Relaxed structures from a DFT study of SiPh(OMe)3 adsorbed on amorphous Si3N4 with 4.3 NH2 and 4.3 NH per nm²

They can include metastable forms and reference structures, such as a clean host or a free molecule. Learned potentials proposed many of the starting structures, and made any amorphous part.

A slab (C9H70N92O3Si63), relaxed in r2SCAN+rVV10 with the first 78 atoms held:
237
Lattice="14.8504 0 0 -0.2059 15.6823 0 0 0 33" pbc="T T F"
H 13.02 4.703 5
H 5.492 12.544 5
H 11.577 2.737 5.169
H 2.224 5.796 5.18
H 4.048 10.578 5.169
H 9.546 13.637 5.18
H 4.895 0.087 5.398
H 6.408 2.757 5.417
H 12.217 7.928 5.398
H 13.73 10.598 5.417
H 0.223 4.558 5.589
H 7.545 12.399 5.589
H 4.157 3.87 5.727
H 11.479 11.711 5.727
H 0.017 7.137 5.786
H 7.34 14.978 5.786
Si 12.192 3.86 5.898
Si 4.664 11.701 5.898
H 9.923 7.277 6.009
H 2.395 15.118 6.009
H 13.265 0.943 6.179
H 5.737 8.784 6.179
N 12.342 7.451 6.282
N 4.814 15.292 6.282
H 1.965 1.413 6.474
N 8.97 2.868 6.483
N 0.587 4.529 6.536
Si 2.178 5.07 6.478
H 9.287 9.254 6.474
N 1.441 10.709 6.483
N 7.909 12.37 6.536
Si 9.501 12.911 6.478
N 3.631 4.099 6.553
H 8.647 6.42 6.608
H 5.314 6.986 6.606
N 10.953 11.94 6.553
H 1.118 14.262 6.608
H 12.636 14.827 6.606
Si 7.124 2.7 6.714
N 10.98 4.927 6.706
Si 14.446 10.541 6.714
N 3.452 12.768 6.706
N 5.484 6.014 6.828
N 12.807 13.855 6.828
Si 10.975 6.671 6.867
Si 13.918 7.426 6.882
Si 3.447 14.512 6.867
Si 6.389 15.267 6.882
N 8.33 5.551 7.019
N 0.802 13.392 7.019
N 13.073 3.293 7.276
N 5.545 11.134 7.276
N 2.119 1.667 7.433
Si 9.514 4.366 7.401
N 9.441 9.508 7.433
Si 1.986 12.207 7.401
N 6.909 1.189 7.522
Si 13.011 1.568 7.501
N 14.232 9.03 7.522
Si 5.483 9.409 7.501
Si 4.238 5.205 7.707
Si 11.56 13.046 7.707
Si 14.318 4.451 7.774
Si 6.811 5.541 7.783
N 2.79 6.118 7.84
Si 6.79 12.292 7.774
Si 14.133 13.382 7.783
N 10.112 13.959 7.84
Si 9.845 1.893 7.914
N 6.641 3.792 7.904
Si 2.317 9.735 7.914
N 13.963 11.633 7.904
N 11.346 1.037 7.985
N 3.818 8.878 7.985
N 14.023 6.166 8.137
N 6.495 14.007 8.137
N 10.729 7.092 8.543
N 3.201 14.934 8.543
Si 3.138 1.026 8.628
N 14.387 1.163 8.559
Si 0.96 2.19 8.616
Si 10.461 8.868 8.632
N 6.86 9.005 8.555
Si 8.28 10.034 8.612
N 9.861 3.392 8.788
Si 2.901 7.545 8.836
N 2.339 11.233 8.785
Si 10.227 15.389 8.833
N 9.027 0.708 8.889
N 1.499 8.547 8.882
N 4.621 1.683 9.003
Si 5.545 3.094 9.041
N 0.446 3.788 8.997
N 11.936 9.539 9.028
Si 12.874 10.94 9.042
N 7.764 11.627 9
Si 7.381 1.083 9.216
Si 14.708 8.932 9.219
N 4.679 4.533 9.344
N 6.422 6.382 9.316
N 11.997 12.371 9.342
N 13.739 14.22 9.321
N 2.144 1.859 9.809
Si 13.803 6.348 9.822
N 9.462 9.704 9.806
Si 6.263 14.184 9.824
Si 14.514 0.025 9.897
Si 6.984 7.872 9.892
N 6.797 2.485 10.091
Si 11.03 6.264 10.105
N 14.12 10.33 10.09
Si 3.48 14.093 10.103
N 6.353 0.112 10.253
N 12.514 5.329 10.274
N 13.682 7.956 10.253
N 4.972 13.166 10.277
Si 10.188 3.421 10.448
Si 2.646 11.243 10.449
N 10.849 15.225 10.447
Si 5.722 5.367 10.511
N 3.517 7.364 10.456
Si 13.035 13.203 10.518
Si 4.919 1.004 10.617
Si 0.707 4.341 10.618
N 0.4 5.976 10.588
N 8.427 7.31 10.614
Si 12.262 8.867 10.633
Si 8.019 12.182 10.623
N 7.703 13.812 10.594
N 0.894 15.139 10.623
N 11.716 2.67 10.825
N 9.959 5.099 10.763
N 4.179 10.498 10.84
N 2.412 12.924 10.766
N 3.54 15.504 11.147
N 2.31 4.324 11.237
N 11.084 7.676 11.151
Si 10.016 10.511 11.244
N 9.626 12.176 11.24
N 13.694 0.751 11.263
Si 11.945 0.955 11.264
Si 2.691 2.657 11.261
N 6.161 8.585 11.258
Si 4.405 8.781 11.275
Si 12.742 3.986 11.398
N 7.167 4.753 11.379
Si 8.52 5.785 11.424
Si 5.201 11.82 11.398
N 14.468 12.58 11.391
Si 0.973 13.61 11.434
N 9.091 2.657 11.517
Si 7.451 3.067 11.539
Si 3.104 5.918 11.539
H 0.535 6.469 11.464
N 1.549 10.435 11.476
Si 10.422 13.783 11.526
H 7.869 14.301 11.47
N 4.34 2.33 11.586
N 14.404 3.469 11.586
N 11.671 10.191 11.618
Si -0.082 10.89 11.565
N 6.866 11.305 11.591
Si 2.136 0.107 11.846
Si 9.468 7.962 11.83
N 4.755 5.658 11.898
N 12.063 13.51 11.899
Si 14.698 1.882 12.223
H 9.504 2.068 12.232
Si 7.163 9.716 12.22
N 1.621 1.697 12.318
N 8.947 9.549 12.312
H 1.981 9.981 12.273
H 4.796 2.584 12.455
H 11.846 10.162 12.619
H 5.084 5.174 12.72
H 12.329 12.933 12.689
N 2.149 6.462 12.849
N 9.422 14.402 12.767
N 11.354 0.941 12.905
N 8.998 6.647 12.879
N 3.812 8.739 12.91
N 1.453 14.475 12.887
N 6.754 2.49 13.026
N 12.311 4.564 12.966
N 4.75 12.416 12.959
H 3.86 12.894 12.998
H 11.37 4.912 13.084
N 14.252 10.319 13.089
H 9.545 15.352 13.084
H 6.861 1.5 13.216
H 2.142 7.415 13.174
H 11.617 0.103 13.412
H 11.761 1.725 13.408
H 1.575 5.821 13.37
H 4.037 7.877 13.397
H 14.331 9.349 13.35
H 4.254 9.484 13.439
H 9.037 13.786 13.466
H 9.582 6.258 13.605
H 13.552 10.802 13.628
H 2.005 14.092 13.642
H 12.586 3.98 13.744
H 4.826 11.757 13.724
N 14.06 1.814 13.837
H 7.061 3.003 13.843
N 6.511 9.618 13.822
H 6.377 8.664 14.137
H 9.082 11.384 14.088
H 13.896 0.866 14.155
H 6.9 12.525 14.28
H 13.681 13.969 14.337
H 14.682 2.255 14.504
H 7.055 10.108 14.523
H 11.273 8.042 14.633
O 12.484 12.354 14.705
O 11.487 10.069 14.763
H 9.753 8.933 14.861
C 8.871 11.991 14.965
C 7.634 12.62 15.074
C 12.977 13.632 15.1
C 10.804 8.879 15.154
H 12.153 14.35 15.183
Si 11.524 11.43 15.664
C 9.853 12.151 15.953
H 13.492 13.572 16.064
H 10.881 8.713 16.233
C 7.358 13.406 16.188
H 6.397 13.902 16.27
H 14.175 11.033 16.409
O 12.215 11.219 17.125
C 9.551 12.939 17.07
C 8.312 13.559 17.188
H 13.541 9.633 17.301
C 13.547 10.725 17.251
H 10.292 13.066 17.852
H 8.093 14.166 18.058
H 13.971 11.118 18.174

A slab (C9H70N92O3Si63), relaxed in r2SCAN+rVV10 with the first 78 atoms held:
237
Lattice="14.8504 0 0 -0.2059 15.6823 0 0 0 33" pbc="T T F"
H 13.02 4.703 5
H 5.492 12.544 5
H 11.577 2.737 5.169
H 2.224 5.796 5.18
H 4.048 10.578 5.169
H 9.546 13.637 5.18
H 4.895 0.087 5.398
H 6.408 2.757 5.417
H 12.217 7.928 5.398
H 13.73 10.598 5.417
H 0.223 4.558 5.589
H 7.545 12.399 5.589
H 4.157 3.87 5.727
H 11.479 11.711 5.727
H 0.017 7.137 5.786
H 7.34 14.978 5.786
Si 12.192 3.86 5.898
Si 4.664 11.701 5.898
H 9.923 7.277 6.009
H 2.395 15.118 6.009
H 13.265 0.943 6.179
H 5.737 8.784 6.179
N 12.342 7.451 6.282
N 4.814 15.292 6.282
H 1.965 1.413 6.474
N 8.97 2.868 6.483
N 0.587 4.529 6.536
Si 2.178 5.07 6.478
H 9.287 9.254 6.474
N 1.441 10.709 6.483
N 7.909 12.37 6.536
Si 9.501 12.911 6.478
N 3.631 4.099 6.553
H 8.647 6.42 6.608
H 5.314 6.986 6.606
N 10.953 11.94 6.553
H 1.118 14.262 6.608
H 12.636 14.827 6.606
Si 7.124 2.7 6.714
N 10.98 4.927 6.706
Si 14.446 10.541 6.714
N 3.452 12.768 6.706
N 5.484 6.014 6.828
N 12.807 13.855 6.828
Si 10.975 6.671 6.867
Si 13.918 7.426 6.882
Si 3.447 14.512 6.867
Si 6.389 15.267 6.882
N 8.33 5.551 7.019
N 0.802 13.392 7.019
N 13.073 3.293 7.276
N 5.545 11.134 7.276
N 2.119 1.667 7.433
Si 9.514 4.366 7.401
N 9.441 9.508 7.433
Si 1.986 12.207 7.401
N 6.909 1.189 7.522
Si 13.011 1.568 7.501
N 14.232 9.03 7.522
Si 5.483 9.409 7.501
Si 4.238 5.205 7.707
Si 11.56 13.046 7.707
Si 14.318 4.451 7.774
Si 6.811 5.541 7.783
N 2.79 6.118 7.84
Si 6.79 12.292 7.774
Si 14.133 13.382 7.783
N 10.112 13.959 7.84
Si 9.845 1.893 7.914
N 6.641 3.792 7.904
Si 2.317 9.735 7.914
N 13.963 11.633 7.904
N 11.346 1.037 7.985
N 3.818 8.878 7.985
N 14.023 6.166 8.137
N 6.495 14.007 8.137
N 10.729 7.092 8.543
N 3.201 14.934 8.543
Si 3.138 1.026 8.627
N 14.387 1.162 8.559
Si 0.96 2.189 8.616
Si 10.462 8.869 8.633
N 6.86 9.006 8.557
Si 8.282 10.034 8.614
N 9.862 3.392 8.788
Si 2.9 7.545 8.836
N 2.338 11.232 8.785
Si 10.227 15.389 8.833
N 9.027 0.708 8.889
N 1.5 8.548 8.884
N 4.62 1.684 9.003
Si 5.544 3.094 9.041
N 0.446 3.787 8.997
N 11.939 9.536 9.026
Si 12.872 10.939 9.041
N 7.764 11.628 9
Si 7.382 1.083 9.216
Si 14.706 8.929 9.216
N 4.679 4.533 9.344
N 6.425 6.382 9.316
N 11.996 12.372 9.342
N 13.74 14.219 9.322
N 2.143 1.857 9.81
Si 13.802 6.348 9.822
N 9.465 9.708 9.807
Si 6.262 14.184 9.824
Si 14.512 0.025 9.898
Si 6.986 7.871 9.893
N 6.797 2.485 10.092
Si 11.03 6.268 10.107
N 14.122 10.329 10.084
Si 3.48 14.094 10.102
N 13.683 7.955 10.25
N 6.352 0.112 10.253
N 12.514 5.331 10.275
N 4.971 13.166 10.277
Si 10.189 3.422 10.448
Si 2.649 11.247 10.448
N 10.852 15.224 10.447
Si 5.725 5.366 10.511
N 3.514 7.363 10.456
Si 13.032 13.203 10.518
Si 4.919 1.005 10.617
Si 0.707 4.34 10.619
N 0.4 5.976 10.59
N 8.428 7.311 10.619
Si 12.266 8.869 10.637
Si 8.018 12.182 10.624
N 7.701 13.812 10.594
N 0.891 15.138 10.625
N 11.717 2.671 10.828
N 9.96 5.1 10.763
N 4.179 10.497 10.835
N 2.411 12.926 10.761
N 3.539 15.504 11.147
N 2.31 4.321 11.236
N 11.084 7.68 11.154
N 9.624 12.179 11.242
N 13.693 0.751 11.263
Si 11.944 0.954 11.266
Si 2.69 2.655 11.262
N 6.157 8.583 11.258
Si 4.404 8.78 11.27
Si 10.012 10.514 11.252
Si 12.742 3.987 11.4
N 7.168 4.753 11.38
Si 8.522 5.785 11.427
Si 5.201 11.819 11.396
N 14.467 12.574 11.39
Si 0.972 13.607 11.431
N 9.092 2.657 11.516
Si 7.452 3.067 11.539
Si 3.105 5.914 11.539
H 0.52 6.469 11.467
N 1.555 10.453 11.492
Si 10.421 13.783 11.528
H 7.871 14.302 11.469
N 4.34 2.329 11.587
N 14.404 3.468 11.587
N 11.671 10.203 11.605
Si -0.083 10.883 11.556
N 6.863 11.302 11.589
Si 2.135 0.105 11.846
Si 9.467 7.964 11.839
N 4.756 5.657 11.896
N 12.064 13.51 11.903
Si 14.697 1.881 12.224
H 9.506 2.069 12.231
Si 7.161 9.715 12.219
H 1.997 9.932 12.242
N 1.62 1.695 12.319
N 8.94 9.549 12.313
H 4.796 2.585 12.456
H 11.914 10.227 12.589
H 5.086 5.18 12.722
H 12.34 12.944 12.697
N 9.42 14.405 12.764
N 11.352 0.942 12.906
N 2.165 6.443 12.866
N 9.002 6.645 12.882
N 3.794 8.746 12.902
N 1.455 14.47 12.887
N 6.756 2.488 13.026
N 12.315 4.57 12.966
N 14.169 10.223 13.028
N 4.743 12.411 12.957
H 3.853 12.89 12.991
H 11.38 4.935 13.082
H 9.534 15.354 13.086
H 6.869 1.498 13.215
H 2.115 7.403 13.168
H 1.545 5.809 13.341
H 11.601 0.101 13.415
H 11.762 1.722 13.411
H 3.996 7.881 13.393
H 4.244 9.485 13.434
H 9.018 13.784 13.448
H -0.087 9.557 13.5
H 9.582 6.263 13.614
H 2.018 14.086 13.633
H 12.58 3.984 13.747
H 13.758 10.866 13.694
H 4.811 11.748 13.719
N 14.06 1.808 13.837
H 7.061 3.003 13.842
N 6.499 9.606 13.819
H 12.172 8.367 14.019
H 13.894 0.859 14.15
H 6.345 8.646 14.105
H 8.98 11.104 14.309
H 13.977 13.784 14.336
H 6.866 12.413 14.379
H 14.684 2.244 14.506
H 7.064 10.052 14.531
O 12.698 12.235 14.732
O 11.285 10.039 14.824
C 11.866 8.753 14.994
C 8.884 11.953 14.981
C 7.695 12.675 15.028
C 13.256 13.497 15.102
H 12.469 14.257 15.159
H 11.12 8.081 15.425
H 12.741 8.789 15.649
Si 11.587 11.418 15.619
C 9.987 12.331 15.759
C 7.591 13.782 15.864
H 6.666 14.348 15.891
H 13.757 13.424 16.071
C 9.86 13.448 16.595
C 8.671 14.168 16.65
O 12.284 11.194 17.08
H 10.696 13.759 17.215
H 8.589 15.03 17.302
H 11.474 9.517 18.008
C 11.6 10.592 18.171
H 10.614 11.043 18.322
H 12.198 10.741 19.069

A slab (C9H70N92O3Si63), relaxed in r2SCAN+rVV10 with the first 78 atoms held:
237
Lattice="14.8504 0 0 -0.2059 15.6823 0 0 0 33" pbc="T T F"
H 13.02 4.703 5
H 5.492 12.544 5
H 11.577 2.737 5.169
H 2.224 5.796 5.18
H 4.048 10.578 5.169
H 9.546 13.637 5.18
H 4.895 0.087 5.398
H 6.408 2.757 5.417
H 12.217 7.928 5.398
H 13.73 10.598 5.417
H 0.223 4.558 5.589
H 7.545 12.399 5.589
H 4.157 3.87 5.727
H 11.479 11.711 5.727
H 0.017 7.137 5.786
H 7.34 14.978 5.786
Si 12.192 3.86 5.898
Si 4.664 11.701 5.898
H 9.923 7.277 6.009
H 2.395 15.118 6.009
H 13.265 0.943 6.179
H 5.737 8.784 6.179
N 12.342 7.451 6.282
N 4.814 15.292 6.282
H 1.965 1.413 6.474
N 8.97 2.868 6.483
N 0.587 4.529 6.536
Si 2.178 5.07 6.478
H 9.287 9.254 6.474
N 1.441 10.709 6.483
N 7.909 12.37 6.536
Si 9.501 12.911 6.478
N 3.631 4.099 6.553
H 8.647 6.42 6.608
H 5.314 6.986 6.606
N 10.953 11.94 6.553
H 1.118 14.262 6.608
H 12.636 14.827 6.606
Si 7.124 2.7 6.714
N 10.98 4.927 6.706
Si 14.446 10.541 6.714
N 3.452 12.768 6.706
N 5.484 6.014 6.828
N 12.807 13.855 6.828
Si 10.975 6.671 6.867
Si 13.918 7.426 6.882
Si 3.447 14.512 6.867
Si 6.389 15.267 6.882
N 8.33 5.551 7.019
N 0.802 13.392 7.019
N 13.073 3.293 7.276
N 5.545 11.134 7.276
N 2.119 1.667 7.433
Si 9.514 4.366 7.401
N 9.441 9.508 7.433
Si 1.986 12.207 7.401
N 6.909 1.189 7.522
Si 13.011 1.568 7.501
N 14.232 9.03 7.522
Si 5.483 9.409 7.501
Si 4.238 5.205 7.707
Si 11.56 13.046 7.707
Si 14.318 4.451 7.774
Si 6.811 5.541 7.783
N 2.79 6.118 7.84
Si 6.79 12.292 7.774
Si 14.133 13.382 7.783
N 10.112 13.959 7.84
Si 9.845 1.893 7.914
N 6.641 3.792 7.904
Si 2.317 9.735 7.914
N 13.963 11.633 7.904
N 11.346 1.037 7.985
N 3.818 8.878 7.985
N 14.023 6.166 8.137
N 6.495 14.007 8.137
N 10.729 7.092 8.543
N 3.201 14.934 8.543
Si 3.139 1.027 8.627
N 14.387 1.167 8.561
Si 0.962 2.192 8.616
Si 10.462 8.867 8.628
N 6.861 9.013 8.559
Si 8.286 10.037 8.615
N 9.857 3.391 8.789
Si 2.903 7.546 8.835
N 2.331 11.233 8.787
Si 10.223 15.387 8.839
N 9.027 0.71 8.892
N 1.501 8.551 8.892
N 4.623 1.686 8.992
Si 5.54 3.099 9.039
N 0.45 3.79 8.995
N 11.947 9.524 8.998
Si 12.866 10.936 9.04
N 7.771 11.634 8.997
Si 7.381 1.085 9.219
Si 14.705 8.925 9.216
N 4.677 4.538 9.343
N 6.417 6.392 9.312
N 12 12.375 9.344
N 13.741 14.227 9.317
N 2.149 1.865 9.809
Si 13.797 6.342 9.823
N 9.473 9.712 9.806
Si 6.272 14.182 9.823
Si 14.508 0.033 9.899
Si 6.989 7.876 9.893
N 6.773 2.478 10.107
Si 11.023 6.258 10.101
N 14.116 10.325 10.094
Si 3.498 14.1 10.099
N 6.357 0.109 10.252
N 12.508 5.322 10.268
N 13.681 7.952 10.254
N 4.983 13.165 10.275
Si 2.657 11.256 10.446
Si 10.178 3.416 10.453
Si 5.718 5.377 10.509
N 3.525 7.369 10.452
Si 13.045 13.209 10.512
N 10.837 15.212 10.461
Si 4.933 1.022 10.609
Si 0.702 4.338 10.62
N 0.392 5.972 10.588
N 8.431 7.314 10.611
Si 12.25 8.853 10.614
Si 8.029 12.183 10.621
N 7.717 13.817 10.594
N 0.892 15.149 10.618
N 11.705 2.664 10.834
N 9.954 5.095 10.761
N 4.184 10.498 10.813
N 2.43 12.935 10.76
N 11.077 7.672 11.141
N 3.548 15.517 11.133
N 2.306 4.331 11.245
N 9.633 12.173 11.24
N 13.685 0.747 11.267
Si 11.936 0.951 11.277
Si 2.691 2.664 11.263
N 6.165 8.589 11.263
Si 4.415 8.787 11.267
Si 10.018 10.507 11.259
Si 12.738 3.981 11.4
N 7.164 4.762 11.361
Si 8.519 5.789 11.421
Si 5.21 11.81 11.391
N 14.489 12.594 11.379
Si 0.994 13.623 11.426
N 9.074 2.654 11.518
Si 7.438 3.079 11.549
Si 3.1 5.928 11.535
H 0.539 6.465 11.462
N 1.561 10.497 11.518
Si -0.079 10.909 11.542
Si 10.428 13.767 11.541
H 7.857 14.306 11.473
N 4.335 2.33 11.589
N 14.4 3.459 11.578
N 11.666 10.18 11.581
N 6.875 11.305 11.583
Si 2.144 0.119 11.829
Si 9.468 7.961 11.839
N 4.751 5.662 11.9
N 12.079 13.504 11.9
Si 14.693 1.879 12.235
H 9.483 2.066 12.235
Si 7.172 9.72 12.226
H 1.972 9.899 12.226
N 1.622 1.701 12.316
N 8.948 9.547 12.315
H 4.825 2.642 12.422
H 12.122 10.435 12.451
H 5.083 5.171 12.718
H 12.408 13.016 12.72
N 2.118 6.512 12.806
N 9.458 14.317 12.839
N 11.333 0.931 12.91
N 8.992 6.645 12.876
N 3.811 8.774 12.901
N 1.488 14.479 12.879
N 6.723 2.572 13.045
N 12.324 4.562 12.964
N 14.072 10.336 13.029
N 4.773 12.355 12.964
H 11.402 4.946 13.11
H 2.178 7.46 13.143
H 3.826 12.669 13.119
H 14.158 9.345 13.219
H 9.496 15.258 13.198
H 6.728 1.591 13.3
H 4.945 15.001 13.275
H 11.588 0.101 13.433
H 11.705 1.728 13.418
H 1.597 5.881 13.39
H 4.067 7.941 13.42
H 4.205 9.563 13.406
H 8.974 13.653 13.42
H 9.551 6.268 13.627
H 2.097 14.099 13.59
H 5.11 11.805 13.742
N 14.076 1.801 13.847
H 7.021 3.11 13.849
H 12.634 4.012 13.753
N 6.538 9.642 13.836
H 14.384 10.844 13.846
H 13.814 0.866 14.13
H 3.429 0.841 14.193
H 6.371 8.693 14.151
C 5.042 15.386 14.283
H 2.459 3.746 14.35
H 14.74 2.152 14.533
H 4.229 3.619 14.464
H 7.156 10.079 14.51
H 6.873 14.343 14.663
C 4.275 0.545 14.809
C 3.338 4.069 14.921
H 3.42 5.154 14.864
C 6.128 15.017 15.07
H 0.872 15.598 15.227
C 4.36 1.023 16.124
O 1.579 1.696 16.148
C 1.127 0.345 16.231
O 3.233 3.7 16.288
C 6.244 15.497 16.371
H 0.13 0.336 16.678
Si 3.036 2.15 16.748
H 1.582 15.412 16.849
C 5.468 0.649 16.894
H 7.091 15.209 16.983
H 5.552 1.005 17.915
O 3.091 2.109 18.373
H 1.226 2.827 18.959
H 2.559 4.001 19.047
C 2.288 2.952 19.189
H 2.459 2.676 20.229

A slab (C9H70N92O3Si63), relaxed in r2SCAN+rVV10 with the first 78 atoms held:
237
Lattice="14.8504 0 0 -0.2059 15.6823 0 0 0 33" pbc="T T F"
H 13.02 4.703 5
H 5.492 12.544 5
H 11.577 2.737 5.169
H 2.224 5.796 5.18
H 4.048 10.578 5.169
H 9.546 13.637 5.18
H 4.895 0.087 5.398
H 6.408 2.757 5.417
H 12.217 7.928 5.398
H 13.73 10.598 5.417
H 0.223 4.558 5.589
H 7.545 12.399 5.589
H 4.157 3.87 5.727
H 11.479 11.711 5.727
H 0.017 7.137 5.786
H 7.34 14.978 5.786
Si 12.192 3.86 5.898
Si 4.664 11.701 5.898
H 9.923 7.277 6.009
H 2.395 15.118 6.009
H 13.265 0.943 6.179
H 5.737 8.784 6.179
N 12.342 7.451 6.282
N 4.814 15.292 6.282
H 1.965 1.413 6.474
N 8.97 2.868 6.483
N 0.587 4.529 6.536
Si 2.178 5.07 6.478
H 9.287 9.254 6.474
N 1.441 10.709 6.483
N 7.909 12.37 6.536
Si 9.501 12.911 6.478
N 3.631 4.099 6.553
H 8.647 6.42 6.608
H 5.314 6.986 6.606
N 10.953 11.94 6.553
H 1.118 14.262 6.608
H 12.636 14.827 6.606
Si 7.124 2.7 6.714
N 10.98 4.927 6.706
Si 14.446 10.541 6.714
N 3.452 12.768 6.706
N 5.484 6.014 6.828
N 12.807 13.855 6.828
Si 10.975 6.671 6.867
Si 13.918 7.426 6.882
Si 3.447 14.512 6.867
Si 6.389 15.267 6.882
N 8.33 5.551 7.019
N 0.802 13.392 7.019
N 13.073 3.293 7.276
N 5.545 11.134 7.276
N 2.119 1.667 7.433
Si 9.514 4.366 7.401
N 9.441 9.508 7.433
Si 1.986 12.207 7.401
N 6.909 1.189 7.522
Si 13.011 1.568 7.501
N 14.232 9.03 7.522
Si 5.483 9.409 7.501
Si 4.238 5.205 7.707
Si 11.56 13.046 7.707
Si 14.318 4.451 7.774
Si 6.811 5.541 7.783
N 2.79 6.118 7.84
Si 6.79 12.292 7.774
Si 14.133 13.382 7.783
N 10.112 13.959 7.84
Si 9.845 1.893 7.914
N 6.641 3.792 7.904
Si 2.317 9.735 7.914
N 13.963 11.633 7.904
N 11.346 1.037 7.985
N 3.818 8.878 7.985
N 14.023 6.166 8.137
N 6.495 14.007 8.137
N 10.729 7.092 8.543
N 3.201 14.934 8.543
Si 3.14 1.028 8.63
N 14.388 1.166 8.559
Si 0.963 2.193 8.617
Si 10.461 8.867 8.627
N 6.861 9.011 8.559
Si 8.285 10.036 8.616
N 9.865 3.392 8.785
Si 2.904 7.545 8.836
N 2.33 11.234 8.787
Si 10.223 15.387 8.838
N 9.027 0.707 8.886
N 1.501 8.551 8.893
N 4.624 1.684 8.999
Si 5.544 3.096 9.04
N 0.446 3.789 8.998
N 11.945 9.524 8.999
Si 12.866 10.936 9.04
N 7.768 11.632 9
Si 7.383 1.087 9.217
Si 14.704 8.924 9.216
N 4.676 4.535 9.341
N 6.413 6.391 9.315
N 12 12.374 9.344
N 13.742 14.224 9.316
N 2.149 1.869 9.81
Si 13.798 6.343 9.824
N 9.472 9.709 9.807
Si 6.272 14.187 9.823
Si 14.512 0.03 9.894
Si 6.987 7.874 9.894
N 6.789 2.483 10.092
Si 11.022 6.257 10.102
N 14.116 10.325 10.093
Si 3.497 14.104 10.104
N 6.359 0.112 10.253
N 12.507 5.324 10.271
N 13.679 7.953 10.253
N 4.985 13.168 10.281
Si 10.186 3.413 10.447
Si 2.655 11.259 10.445
Si 5.715 5.372 10.511
N 3.525 7.373 10.455
Si 13.043 13.209 10.511
N 10.837 15.21 10.458
Si 4.935 1.021 10.618
Si 0.703 4.341 10.621
N 0.389 5.973 10.592
N 8.427 7.31 10.613
Si 12.248 8.852 10.615
Si 8.028 12.185 10.622
N 7.72 13.82 10.592
N 0.898 15.149 10.613
N 11.714 2.664 10.832
N 9.953 5.092 10.763
N 4.183 10.5 10.81
N 2.43 12.936 10.764
N 11.074 7.67 11.143
N 3.549 15.518 11.14
N 2.304 4.335 11.25
N 9.631 12.171 11.241
N 13.687 0.743 11.261
Si 11.934 0.947 11.274
Si 2.695 2.67 11.265
N 6.166 8.594 11.263
Si 4.415 8.791 11.262
Si 10.017 10.506 11.259
Si 12.739 3.982 11.4
N 7.161 4.756 11.364
Si 8.515 5.782 11.42
Si 5.206 11.813 11.392
N 14.488 12.594 11.378
Si 0.991 13.625 11.426
N 9.085 2.628 11.488
Si 7.453 3.071 11.54
Si 3.101 5.929 11.541
H 0.543 6.455 11.474
N 1.561 10.502 11.522
Si -0.08 10.909 11.541
Si 10.426 13.766 11.543
H 7.846 14.316 11.467
N 4.341 2.343 11.582
N 14.402 3.461 11.586
N 11.664 10.177 11.583
N 6.873 11.314 11.591
Si 2.144 0.12 11.831
Si 9.465 7.958 11.838
N 4.75 5.661 11.906
N 12.077 13.502 11.898
Si 14.692 1.874 12.22
H 9.504 2.102 12.248
Si 7.172 9.723 12.225
H 1.968 9.89 12.22
N 1.62 1.702 12.318
N 8.945 9.545 12.315
H 4.805 2.598 12.448
H 12.121 10.436 12.451
H 5.038 5.102 12.698
H 12.408 13.026 12.724
N 2.101 6.543 12.79
N 11.323 0.925 12.902
N 8.988 6.642 12.878
N 3.824 8.782 12.903
N 9.483 14.302 12.865
N 1.469 14.487 12.877
N 6.776 2.544 13.022
N 12.315 4.572 12.962
N 14.072 10.332 13.027
N 4.746 12.331 12.978
H 11.394 4.97 13.077
H 2.225 7.489 13.12
H 3.763 12.524 13.116
H 14.163 9.34 13.214
H 9.432 15.261 13.167
H 11.534 0.075 13.415
H 6.926 1.603 13.36
H 11.735 1.692 13.425
H 4.094 7.951 13.418
H 4.214 9.575 13.404
H 8.875 13.665 13.352
H 1.738 5.912 13.484
H 9.557 6.258 13.619
H 2.029 14.111 13.628
H 12.566 3.99 13.749
H 5.095 11.739 13.723
N 14.041 1.784 13.825
H 6.79 3.201 13.793
N 6.544 9.643 13.842
H 14.382 10.839 13.846
H 4.276 14.74 13.831
H 13.871 0.833 14.128
H 1.438 3.877 14.08
H 6.342 8.696 14.139
H 3.53 1.294 14.319
H 6.66 6.247 14.422
H 14.636 2.223 14.517
H 7.19 10.04 14.515
C 4.772 15.41 14.522
O 3.387 3.982 14.674
C 4.458 0.987 14.795
H 6.385 14.043 14.841
H 4.945 6.344 14.899
C 2.013 3.817 15.006
C 5.984 15.022 15.081
O 5.907 4.522 15.232
C 5.928 5.949 15.176
H 1.829 2.838 15.459
C 5.153 1.892 15.608
Si 4.603 3.655 15.708
H 1.692 4.594 15.705
C 6.879 0.209 15.922
H 6.216 6.358 16.148
C 6.366 1.477 16.175
H 7.62 15.593 16.358
H 6.942 2.164 16.787
O 4.07 4.12 17.182
C 4.785 3.867 18.382
H 5.771 4.343 18.364
H 4.916 2.793 18.544
H 4.213 4.281 19.211

The free adsorbate (C9H14O3Si), relaxed in r2SCAN+rVV10:
27
C9H14O3Si
Si 0.844 -0.429 -0.3
C -1.716 0.411 -1.114
C -2.963 1.004 -0.968
C -3.334 1.544 0.258
C -2.457 1.486 1.335
C -1.211 0.889 1.186
C -0.817 0.343 -0.041
H -1.435 -0.006 -2.077
H -3.646 1.047 -1.808
H -4.306 2.008 0.374
H -2.746 1.905 2.292
H -0.533 0.841 2.031
C 2.809 -1.078 1.387
O 1.499 -0.562 1.193
H 2.878 -2.116 1.049
H 3.551 -0.487 0.841
H 3.036 -1.036 2.451
C -0.004 -2.943 -0.545
O 0.755 -1.863 -1.068
H -1.068 -2.69 -0.493
H 0.337 -3.223 0.457
H 0.123 -3.796 -1.21
C 2.088 1.805 -1.03
O 1.8 0.441 -1.295
H 1.179 2.414 -1.058
H 2.561 1.932 -0.051
H 2.773 2.16 -1.799
